Relaxed surfaces of CdZn4O5 (Cmc21)

Miller indices refer to the conventional cell with roughly a = 16.6 Å, b = 5.8 Å, c = 5.3 Å. A slab's termination, or an adsorbate's site, needn't be the most stable one. Unless it was free, the lattice is the bulk crystal's, which may come from another functional.

A (100) slab (4 Cd, 20 O and 16 Zn atoms), relaxed in r2SCAN:
40
Lattice="5.2698 0 0 0 5.7171 0 0 0 29.5318" pbc="T T F"
O 0.678 1.918 7.27
O 3.313 3.799 7.27
Zn 2.515 2.121 7.456
Zn 5.15 3.597 7.456
O 3.316 0.918 8.727
O 0.681 4.799 8.727
Zn 0.01 0.912 8.778
Zn 2.645 4.805 8.778
O 0.446 1.703 10.578
Cd 2.68 1.841 10.616
Cd 0.045 3.877 10.616
O 3.081 4.014 10.578
Zn 0.023 0.947 12.353
Zn 2.658 4.77 12.353
O 3.321 0.9 12.464
O 0.686 4.817 12.464
O 0.669 1.94 13.935
O 3.304 3.777 13.935
Zn 2.652 1.912 14.007
Zn 0.017 3.805 14.007
Zn 0.017 0.947 15.524
Zn 2.652 4.77 15.524
O 3.304 0.918 15.597
O 0.669 4.799 15.597
O 0.686 1.958 17.068
O 3.321 3.759 17.068
Zn 2.658 1.911 17.179
Zn 0.023 3.806 17.179
Cd 0.045 1.018 18.916
Cd 2.68 4.699 18.916
O 3.081 1.155 18.954
O 0.446 4.562 18.954
O 0.681 1.941 20.804
Zn 2.645 1.946 20.754
Zn 0.01 3.771 20.754
O 3.316 3.776 20.804
Zn 5.15 0.738 22.075
Zn 2.515 4.979 22.075
O 3.313 0.94 22.262
O 0.678 4.777 22.262

A (110) slab (4 Cd, 20 O and 16 Zn atoms), relaxed in r2SCAN:
40
Lattice="5.2698 0 0 0 8.8155 0 0 0 24.7" pbc="T T F"
O 3.317 0.252 7.119
Zn 5.133 0.302 7.514
O 0.704 1.928 7.856
Zn 2.558 1.741 7.952
O 3.321 5.441 8.37
Cd 2.676 7.461 8.4
O 0.461 7.513 8.463
Zn 5.139 5.701 8.681
O 3.322 2.534 9.537
Zn 0.024 2.63 9.525
Zn 2.661 4.382 9.817
O 0.683 4.461 9.885
Cd 0.042 8.26 10.547
O 3.079 8.235 10.561
Zn 2.661 1.307 10.955
O 0.69 1.468 10.99
O 3.314 5.022 11.594
Zn 0.02 4.992 11.7
Zn 2.667 6.865 11.918
O 0.689 6.806 12.036
O 3.324 2.009 12.664
Zn 0.032 1.951 12.782
Zn 2.655 3.824 13
O 0.679 3.793 13.106
O 3.325 7.348 13.71
Zn 0.026 7.508 13.745
O 0.444 0.581 14.139
Cd 2.677 0.556 14.153
O 3.318 4.355 14.815
Zn 0.026 4.434 14.883
Zn 2.659 6.185 15.175
O 0.687 6.281 15.163
Zn 2.504 3.115 16.019
O 3.096 1.302 16.237
Cd 0.042 1.355 16.3
O 0.686 3.375 16.33
Zn 5.193 7.074 16.748
O 3.339 6.888 16.844
Zn 2.498 8.514 17.186
O 0.682 8.563 17.581

A (010) slab (8 Cd, 40 O and 32 Zn atoms), relaxed in r2SCAN:
80
Lattice="5.2698 0 0 0 16.6784 0 0 0 24.012" pbc="T T F"
O 3.298 6.467 7.173
O 3.298 10.211 7.173
O 3.3 3.33 7.272
O 3.3 13.348 7.272
O 3.077 0 7.421
Cd 5.189 0 7.483
Zn 5.099 6.59 7.565
Zn 5.099 10.088 7.565
Zn 5.098 3.42 7.656
Zn 5.098 13.258 7.656
Cd 2.661 8.339 7.929
O 0.462 8.339 8.016
Zn 2.668 1.74 8.118
Zn 2.65 4.933 8.106
Zn 2.65 11.746 8.106
Zn 2.668 14.938 8.118
O 0.7 1.841 8.264
O 0.68 5.028 8.277
O 0.68 11.65 8.277
O 0.7 14.837 8.264
O 3.342 1.86 10.037
O 3.342 14.818 10.037
O 3.318 5.003 10.053
O 3.318 11.676 10.053
Zn 0.03 1.757 10.155
Zn 0.011 4.954 10.2
Cd 0.034 8.339 10.226
O 3.086 8.339 10.197
Zn 0.011 11.724 10.2
Zn 0.03 14.921 10.155
O 0.477 0 10.89
Cd 2.71 0 10.938
Zn 2.678 3.405 11.02
Zn 2.676 6.596 10.998
Zn 2.676 10.083 10.998
Zn 2.678 13.273 11.02
O 0.692 3.345 11.104
O 0.706 6.5 11.148
O 0.706 10.178 11.148
O 0.692 13.334 11.104
O 3.327 3.345 12.908
O 3.341 6.5 12.864
O 3.341 10.178 12.864
O 3.327 13.334 12.908
Zn 0.043 3.405 12.992
Zn 0.041 6.596 13.014
Zn 0.041 10.083 13.014
Zn 0.043 13.273 12.992
Cd 0.075 0 13.074
O 3.112 0 13.122
Zn 2.646 4.954 13.812
O 0.451 8.339 13.815
Cd 2.669 8.339 13.786
Zn 2.646 11.724 13.812
Zn 2.665 1.757 13.857
Zn 2.665 14.921 13.857
O 0.707 1.86 13.975
O 0.683 5.003 13.959
O 0.683 11.676 13.959
O 0.707 14.818 13.975
O 3.335 1.841 15.748
O 3.315 5.028 15.735
O 3.315 11.65 15.735
O 3.335 14.837 15.748
Zn 0.034 1.74 15.894
Zn 0.015 4.933 15.906
Zn 0.015 11.746 15.906
Zn 0.034 14.938 15.894
O 3.097 8.339 15.996
Cd 0.026 8.339 16.083
Zn 2.463 3.42 16.356
Zn 2.464 6.59 16.447
Zn 2.464 10.088 16.447
Zn 2.463 13.258 16.356
Cd 2.554 0 16.529
O 0.442 0 16.591
O 0.665 3.33 16.74
O 0.665 13.348 16.74
O 0.663 6.467 16.839
O 0.663 10.211 16.839

A (310) slab (6 Cd, 30 O and 24 Zn atoms), relaxed in r2SCAN:
60
Lattice="5.2698 0 0 0 11.9618 0 0 0 26.2798" pbc="T T F"
O 0.674 4.283 7.111
Zn 2.484 4.1 7.518
O 3.104 2.369 7.916
Cd 5.23 2.452 7.886
Zn 0.029 5.613 8.35
O 0.672 7.407 8.289
O 3.322 5.629 8.358
Zn 2.517 7.353 8.456
O 0.661 10.647 8.987
Zn 0.026 8.868 9.34
Zn 2.479 10.519 9.333
O 3.313 8.786 9.452
Zn 2.646 1.754 9.696
O 0.68 1.745 9.804
O 0.456 4.903 10.253
Zn 0.018 11.923 10.272
O 3.31 11.953 10.28
Cd 2.685 4.978 10.419
Zn 0.023 3.142 11.02
O 3.321 3.022 11.073
O 0.692 8.517 11.237
Zn 2.651 8.393 11.35
Cd 0.078 6.491 11.712
O 3.11 6.566 11.87
O 0.672 11.59 12.147
Zn 2.65 11.605 12.138
O 3.321 9.797 12.521
Zn 0.029 9.772 12.573
O 0.679 2.811 12.849
Zn 2.66 2.747 12.898
Zn 0.025 1.017 13.382
O 3.314 0.954 13.431
Zn 2.664 5.954 13.707
O 0.686 5.93 13.759
Zn 0.015 4.121 14.142
O 3.307 4.136 14.133
O 0.475 9.16 14.409
Cd 2.713 9.235 14.568
Zn 0.016 7.333 14.929
O 3.327 7.209 15.043
O 0.686 0.743 15.207
Zn 2.658 0.622 15.26
Cd 0.05 10.748 15.861
O 0.675 3.773 16
Zn 2.653 3.803 16.008
O 3.091 10.823 16.027
O 3.314 2.019 16.476
Zn 0.011 2.01 16.584
O 0.678 6.94 16.827
Zn 5.114 5.208 16.947
Zn 2.661 6.858 16.94
O 3.296 5.079 17.293
Zn 5.152 8.373 17.823
O 0.687 10.097 17.922
Zn 2.664 10.113 17.93
O 3.307 8.32 17.991
Cd 2.595 1.312 18.393
O 0.469 1.395 18.364
Zn 5.119 11.626 18.762
O 3.309 11.443 19.169

A (510) slab (8 Cd, 40 O and 32 Zn atoms), relaxed in r2SCAN:
80
Lattice="5.2698 0 0 0 16.5477 0 0 0 24.2696" pbc="T T F"
O 0.656 1.869 7.127
O 0.416 14.791 7.224
O 0.674 8.405 7.428
Cd 2.515 14.874 7.397
O 0.672 5.117 7.499
O 0.679 11.611 7.501
Zn 2.448 1.83 7.568
Zn 2.506 5.118 7.697
Zn 2.48 8.362 7.8
Zn 2.489 11.575 7.829
Zn 0.025 3.413 8.056
O 3.327 3.441 8.075
Cd 0.022 0.121 8.184
Zn 0.031 6.776 8.188
O 3.327 6.723 8.336
Zn 0.034 9.992 8.284
Zn 0.025 13.235 8.275
O 3.082 0.199 8.353
O 3.334 9.965 8.406
O 3.325 13.175 8.439
O 0.466 3.16 10.06
O 0.712 6.866 10.106
Cd 2.684 3.274 10.225
O 0.678 13.328 10.209
Zn 2.662 6.766 10.262
Zn 2.652 10.044 10.324
O 0.685 10.058 10.256
Zn 2.646 13.294 10.322
O 0.682 16.531 10.323
Zn 2.64 16.532 10.302
Cd 0.081 5.049 11.085
Zn 0.046 8.404 11.094
O 3.343 8.394 11.078
Zn 0.035 11.703 11.111
Zn 0.035 1.608 11.184
O 3.125 5.149 11.247
O 3.319 11.657 11.206
Zn 0.033 14.906 11.189
O 3.316 14.915 11.188
O 3.332 1.521 11.298
O 0.49 8.194 13.023
O 0.697 11.822 12.972
O 0.684 1.687 13.063
Zn 2.669 11.735 13.086
O 0.681 14.976 13.082
Zn 2.668 14.985 13.081
Zn 2.669 1.64 13.159
O 0.708 4.949 13.192
Zn 2.681 4.939 13.175
Cd 2.716 8.294 13.184
Zn 0.011 0.05 13.947
Zn 0.017 3.299 13.946
O 3.317 13.36 13.946
O 3.32 3.285 14.013
Zn 0.027 6.577 14.007
Cd 0.049 10.069 14.045
Zn 0.005 13.359 13.968
O 3.313 0.015 14.061
O 3.347 6.477 14.163
O 3.101 10.183 14.209
O 0.69 0.169 15.831
O 0.699 3.379 15.864
O 0.692 6.621 15.933
O 0.448 13.144 15.917
Zn 2.66 0.108 15.995
Zn 2.669 3.351 15.985
Zn 2.665 6.568 16.081
Cd 2.657 13.222 16.086
O 0.692 9.902 16.194
Zn 2.66 9.93 16.214
Zn 5.124 1.768 16.441
Zn 5.115 4.981 16.469
Zn 5.141 8.225 16.573
Zn 5.082 11.514 16.702
O 3.314 1.732 16.769
O 3.309 4.938 16.842
O 3.307 8.226 16.771
Cd 5.15 15.017 16.872
O 3.051 15.1 17.046
O 3.291 11.474 17.143

A (530) slab (14 Cd, 70 O and 56 Zn atoms), relaxed in r2SCAN:
140
Lattice="5.2698 0 0 0 28.8126 0 0 0 24.6358" pbc="T T F"
O 3.331 19.419 7.139
O 0.454 26.765 7.163
O 0.703 9.77 7.274
Cd 2.573 26.678 7.305
O 3.295 1.946 7.357
O 0.675 3.942 7.437
O 3.109 7.669 7.415
Cd 5.23 7.794 7.416
O 3.336 13.342 7.397
O 0.695 15.265 7.416
O 3.342 24.721 7.418
Zn 5.154 19.547 7.505
O 0.709 21.223 7.499
Zn 5.105 2.278 7.608
Zn 2.517 9.451 7.586
Zn 2.517 15 7.632
Zn 2.561 21.05 7.632
Zn 2.492 3.617 7.685
Zn 5.154 13.594 7.674
Zn 5.166 25.046 7.677
O 0.453 18.189 8.776
Cd 2.675 18.189 8.782
Zn 2.651 0.996 8.934
Zn 0.031 10.62 8.871
O 3.332 10.62 8.874
Zn 0.024 16.281 8.923
O 0.682 1.167 8.952
O 3.307 4.767 9.024
Zn 2.657 6.626 8.988
Zn 2.654 12.446 8.981
O 3.322 16.127 8.991
Zn 0.031 22.179 9.035
Cd 0.037 27.902 8.969
Zn 0.016 4.807 9.056
O 0.687 6.63 9.105
O 0.675 12.481 9.073
O 3.329 22.092 9.069
O 0.693 24.035 9.108
Zn 2.671 23.954 9.055
O 3.073 27.902 9.08
O 3.311 2.028 10.514
O 0.457 9.518 10.501
Zn 0.016 1.997 10.621
O 3.3 13.407 10.632
O 0.665 15.383 10.619
O 0.665 3.865 10.713
Zn 2.653 3.875 10.688
O 3.32 7.451 10.675
Zn 0.02 7.603 10.677
Cd 2.683 9.529 10.664
Zn 0.015 13.503 10.661
Zn 2.651 15.292 10.66
Cd 0.044 19.246 10.677
O 3.08 19.266 10.722
Zn 2.657 21.196 10.706
O 0.69 21.327 10.7
O 3.308 24.935 10.68
Zn 2.648 26.795 10.676
Zn 0.019 24.919 10.761
O 0.676 26.767 10.758
O 0.459 0.84 12.146
O 3.311 16.273 12.235
O 3.326 22.218 12.237
Cd 2.691 0.89 12.268
O 3.309 4.766 12.314
Zn 0.023 4.853 12.304
Zn 2.658 6.641 12.332
O 0.674 6.729 12.322
Zn 2.658 12.575 12.304
O 0.685 12.686 12.306
Zn 0.03 16.245 12.291
Zn 2.663 18.145 12.29
Zn 0.028 22.162 12.346
Zn 2.665 24.063 12.345
O 3.32 27.622 12.33
Zn 0.023 27.733 12.332
Cd 0.056 10.604 12.367
O 0.691 18.09 12.398
O 0.676 24.035 12.401
O 3.094 10.655 12.49
Zn 0.018 7.62 13.947
O 3.3 7.63 13.923
O 3.311 13.54 13.877
Zn 2.654 15.389 13.874
O 3.325 18.98 13.935
Zn 0.023 19.112 13.929
O 0.446 21.041 13.913
Cd 0.049 1.966 13.972
Zn 2.655 3.892 13.959
O 0.686 4.044 13.961
Zn 2.651 9.498 14.015
Zn 0.013 13.513 13.96
O 0.673 15.373 13.956
Cd 2.679 21.061 13.959
O 3.299 24.924 14.017
Zn 0.017 25.015 13.976
Zn 2.65 26.804 13.975
O 0.665 26.901 14.004
O 3.092 1.977 14.135
O 0.676 9.467 14.122
O 3.321 4.865 15.531
O 3.328 16.273 15.528
Zn 0.022 4.869 15.648
O 0.672 6.728 15.612
Zn 2.651 6.688 15.58
O 0.438 12.406 15.556
Zn 0.037 16.354 15.58
Zn 2.666 18.128 15.601
O 0.694 18.216 15.566
O 0.687 24.18 15.645
O 3.31 27.827 15.563
O 3.317 10.328 15.683
Zn 0.016 10.499 15.701
Cd 2.672 12.405 15.667
Zn 2.658 24.026 15.712
Zn 0.019 27.862 15.654
O 0.697 0.875 15.762
Zn 2.666 0.875 15.765
Cd 0.04 22.119 15.853
O 3.088 22.118 15.86
Zn 5.127 7.878 16.951
Zn 2.47 9.217 17.028
Zn 2.531 15.262 16.959
Zn 5.196 19.257 17.004
Zn 5.152 25.307 17.004
Zn 2.519 26.713 16.962
Zn 5.151 2.044 17.05
O 3.344 19.085 17.137
Zn 2.519 20.76 17.131
Cd 2.595 3.7 17.22
O 0.474 3.826 17.22
O 3.31 7.553 17.199
O 0.707 15.587 17.218
O 3.329 25.043 17.22
O 0.701 26.966 17.238
O 0.66 9.548 17.279
Cd 5.208 13.63 17.331
O 3.338 1.725 17.361
O 3.089 13.543 17.472
O 0.696 20.888 17.497
